Relaxed structures: P63mc CdS(10-10) on F-43m AlSb(110)

6 cells of CdS(10-10) on 6 of AlSb(110), with [1-210] along [001]; the film is strained by −0.9% and −3.3% in the plane and +2.5% along its normal. The learned potential PET-MAD placed the film on the substrate, for up to three pairs of terminations. DFT then relaxed up to 6 Å on each side of the interface, with the rest of the substrate held and the rest of the film rigid, and the same atoms of each slab alone.

The strained slab of P63mc CdS(10-10) alone (72 Cd and 72 S atoms), relaxed in r2SCAN+rVV10:
144
Lattice="0 12.3304 0 -13.0783 0 0 0 0 33.6" pbc="T T F"
S -10.21 0.324 6.779
S -3.672 0.324 6.779
S -10.211 4.435 6.778
S -3.671 4.435 6.778
S -10.212 8.544 6.779
S -3.672 8.546 6.778
Cd -7.953 0.327 7.588
Cd -1.414 0.326 7.587
Cd -7.953 4.436 7.588
Cd -1.414 4.437 7.589
Cd -7.955 8.547 7.589
Cd -1.413 8.547 7.588
Cd -10.77 2.379 8.096
Cd -4.23 2.379 8.095
Cd -10.771 6.489 8.095
Cd -4.23 6.49 8.095
Cd -10.77 10.6 8.096
Cd -4.23 10.6 8.095
S -6.784 2.382 8.314
S -0.245 2.381 8.313
S -6.783 6.491 8.313
S -0.247 6.493 8.314
S -6.784 10.603 8.313
S -0.244 10.602 8.313
S -10.063 2.375 10.592
S -3.523 2.375 10.593
S -10.063 6.485 10.592
S -3.524 6.485 10.592
S -10.063 10.595 10.592
S -3.524 10.595 10.593
Cd -7.543 2.382 10.735
Cd -1.003 2.382 10.734
Cd -7.543 6.492 10.734
Cd -1.004 6.492 10.735
Cd -7.543 10.602 10.735
Cd -1.004 10.602 10.734
Cd -10.741 0.317 11.898
S -6.733 0.328 11.917
Cd -4.202 0.317 11.898
S -0.194 0.328 11.917
Cd -10.741 4.427 11.898
S -6.733 4.438 11.917
Cd -4.202 4.427 11.898
S -0.194 4.438 11.917
Cd -10.741 8.537 11.898
S -6.733 8.548 11.917
Cd -4.202 8.537 11.898
S -0.194 8.548 11.917
S -10 0.324 14.315
Cd -7.47 0.321 14.335
S -3.461 0.324 14.315
Cd -0.931 0.321 14.335
S -10 4.434 14.315
Cd -7.47 4.431 14.335
S -3.461 4.434 14.315
Cd -0.931 4.431 14.335
S -10 8.544 14.315
Cd -7.47 8.541 14.335
S -3.461 8.544 14.315
Cd -0.931 8.541 14.335
Cd -10.741 2.372 15.58
S -6.733 2.383 15.599
Cd -4.202 2.372 15.58
S -0.194 2.383 15.599
Cd -10.741 6.482 15.58
S -6.733 6.493 15.599
Cd -4.202 6.482 15.58
S -0.194 6.493 15.599
Cd -10.741 10.592 15.58
S -6.733 10.603 15.599
Cd -4.202 10.592 15.58
S -0.194 10.603 15.599
S -10 2.379 17.997
Cd -7.47 2.376 18.017
S -3.461 2.379 17.997
Cd -0.931 2.376 18.017
S -10 6.489 17.997
Cd -7.47 6.486 18.017
S -3.461 6.489 17.997
Cd -0.931 6.486 18.017
S -10 10.6 17.997
Cd -7.47 10.596 18.017
S -3.461 10.6 17.997
Cd -0.931 10.596 18.017
Cd -10.741 0.317 19.262
S -6.733 0.328 19.281
Cd -4.202 0.317 19.262
S -0.194 0.328 19.281
Cd -10.741 4.427 19.262
S -6.733 4.438 19.281
Cd -4.202 4.427 19.262
S -0.194 4.438 19.281
Cd -10.741 8.537 19.262
S -6.733 8.548 19.281
Cd -4.202 8.537 19.262
S -0.194 8.548 19.281
S -10 0.324 21.679
Cd -7.47 0.321 21.699
S -3.461 0.324 21.679
Cd -0.931 0.321 21.699
S -10 4.434 21.679
Cd -7.47 4.431 21.699
S -3.461 4.434 21.679
Cd -0.931 4.431 21.699
S -10 8.544 21.679
Cd -7.47 8.541 21.699
S -3.461 8.544 21.679
Cd -0.931 8.541 21.699
Cd -10.808 2.378 22.863
Cd -4.269 2.378 22.863
Cd -10.808 6.488 22.863
Cd -4.269 6.488 22.863
Cd -10.808 10.598 22.863
Cd -4.269 10.598 22.863
S -6.791 2.378 23.004
S -0.252 2.378 23.004
S -6.791 6.488 23.004
S -0.252 6.488 23.004
S -6.791 10.598 23.004
S -0.252 10.598 23.004
S -10.05 2.379 25.288
S -3.511 2.379 25.288
S -10.05 6.489 25.288
S -3.511 6.489 25.288
S -10.05 10.599 25.288
S -3.511 10.599 25.288
Cd -7.496 2.378 25.502
Cd -0.957 2.378 25.502
Cd -7.496 6.489 25.502
Cd -0.957 6.489 25.502
Cd -7.496 10.599 25.502
Cd -0.957 10.599 25.502
Cd -11.217 0.323 26.011
Cd -4.678 0.323 26.011
Cd -11.217 4.433 26.011
Cd -4.678 4.433 26.011
Cd -11.217 8.543 26.011
Cd -4.678 8.543 26.011
S -6.936 0.324 26.822
S -0.397 0.324 26.822
S -6.936 4.434 26.822
S -0.397 4.434 26.822
S -6.936 8.544 26.822
S -0.397 8.544 26.822
